Relaxed surfaces of Pt4Ge2AlSi (P21)

Miller indices refer to the conventional cell with roughly a = 7.4 Å, b = 5.6 Å, c = 7.2 Å, beta = 120.9°. A slab's termination, or an adsorbate's site, needn't be the most stable one. Unless it was free, the lattice is the bulk crystal's, which may come from another functional.

A (100) slab (4 Al, 8 Ge, 16 Pt and 4 Si atoms), relaxed in r2SCAN:
32
Lattice="5.6432 0 0 0 7.1301 0 0 0 25.7323" pbc="T T F"
Ge 3.859 4.311 7.123
Ge 4.655 0.654 7.189
Pt 2.791 2.143 8.063
Pt 5.612 2.82 8.261
Pt 0.036 5.7 8.277
Pt 2.89 6.316 8.498
Si 1.81 4.192 8.951
Al 1.025 0.728 9.161
Al 3.914 2.447 10.17
Si 4.582 6.098 10.313
Pt 2.836 0.387 11.19
Pt 5.571 4.019 11.182
Pt 2.768 4.552 11.171
Pt 5.619 1.009 11.45
Ge 1.779 2.52 12.255
Ge 1.045 6.026 12.285
Ge 3.866 0.706 13.447
Ge 4.601 4.212 13.477
Pt 2.797 5.723 14.282
Pt 0.015 6.345 14.542
Pt 5.59 2.18 14.561
Pt 2.749 2.713 14.55
Si 1.76 0.634 15.419
Al 1.093 4.285 15.562
Al 3.847 6.004 16.571
Si 4.632 2.54 16.781
Pt 0.068 0.416 17.234
Pt 2.857 1.033 17.456
Pt 2.79 3.913 17.471
Pt 5.613 4.589 17.669
Ge 1.834 6.078 18.543
Ge 1.038 2.421 18.609

A (10-1) slab (4 Al, 8 Ge, 16 Pt and 4 Si atoms), relaxed in r2SCAN:
32
Lattice="5.6432 0 0 0 7.1352 0 0 0 25.729" pbc="T T F"
Ge 3.838 4.655 7.066
Si 4.638 1.119 7.45
Pt 2.82 6.815 8.005
Pt 0.01 3.182 8.118
Pt 5.599 6.181 8.184
Pt 2.866 2.557 8.255
Ge 1.812 4.714 9.021
Al 1.077 1.083 9.163
Al 3.921 6.521 10.174
Ge 4.552 2.974 10.308
Pt 2.804 1.429 11.18
Pt 5.604 5.086 11.346
Pt 2.791 4.519 11.401
Pt 0 0.827 11.467
Si 1.781 6.546 12.236
Ge 1.036 2.977 12.296
Ge 3.858 1.202 13.433
Si 4.603 4.769 13.493
Pt 2.822 3.352 14.262
Pt 5.612 6.796 14.328
Pt 2.782 6.228 14.383
Pt 5.625 2.751 14.549
Ge 1.73 1.205 15.42
Al 1.099 4.794 15.555
Al 3.899 3.096 16.566
Ge 4.634 6.6 16.708
Pt 0.045 1.622 17.474
Pt 2.777 5.133 17.545
Pt 2.831 0.997 17.611
Pt 5.642 4.499 17.723
Si 1.816 3.06 18.279
Ge 1.016 6.659 18.663

A (20-1) slab (6 Al, 12 Ge, 24 Pt and 6 Si atoms), relaxed in r2SCAN:
48
Lattice="5.6432 0 0 0 12.2373 0 0 0 25.2194" pbc="T T F"
Ge 1.054 4.129 7.141
Al 3.883 8.032 7.406
Pt 2.876 5.822 7.562
Pt 0.072 6.37 7.553
Pt 2.766 3.264 8.847
Ge 1.848 0.912 8.918
Si 4.592 4.827 8.903
Si 1.746 7.341 8.924
Pt 5.623 8.947 8.925
Ge 4.653 11.369 8.876
Pt 5.589 2.645 9.033
Pt 2.819 9.556 9.086
Al 1.125 3.945 10.72
Pt 2.742 5.896 10.691
Pt 5.589 6.255 10.656
Al 3.805 2.059 10.756
Ge 3.957 8.176 10.771
Ge 0.99 10.275 10.757
Pt 2.853 11.929 10.944
Pt 5.634 0.368 10.974
Si 1.778 1.101 12.585
Pt 5.628 2.74 12.629
Pt 2.79 3.416 12.607
Ge 4.59 5.097 12.596
Ge 1.768 7.147 12.623
Pt 5.612 8.827 12.612
Pt 2.807 9.503 12.59
Si 4.6 11.143 12.635
Pt 2.813 11.875 14.245
Pt 0.031 0.314 14.275
Ge 1.135 4.068 14.448
Ge 3.812 1.968 14.463
Pt 5.564 6.347 14.529
Al 3.946 8.299 14.499
Al 0.984 10.184 14.463
Pt 2.767 5.989 14.563
Pt 5.641 2.687 16.134
Pt 2.768 9.599 16.186
Ge 1.831 0.874 16.343
Pt 2.801 3.297 16.294
Si 4.568 4.902 16.296
Si 1.77 7.416 16.317
Ge 4.67 11.331 16.301
Pt 5.587 8.979 16.372
Pt 2.894 5.874 17.667
Pt 0.055 6.421 17.657
Al 1.061 4.211 17.814
Ge 3.876 8.114 18.079
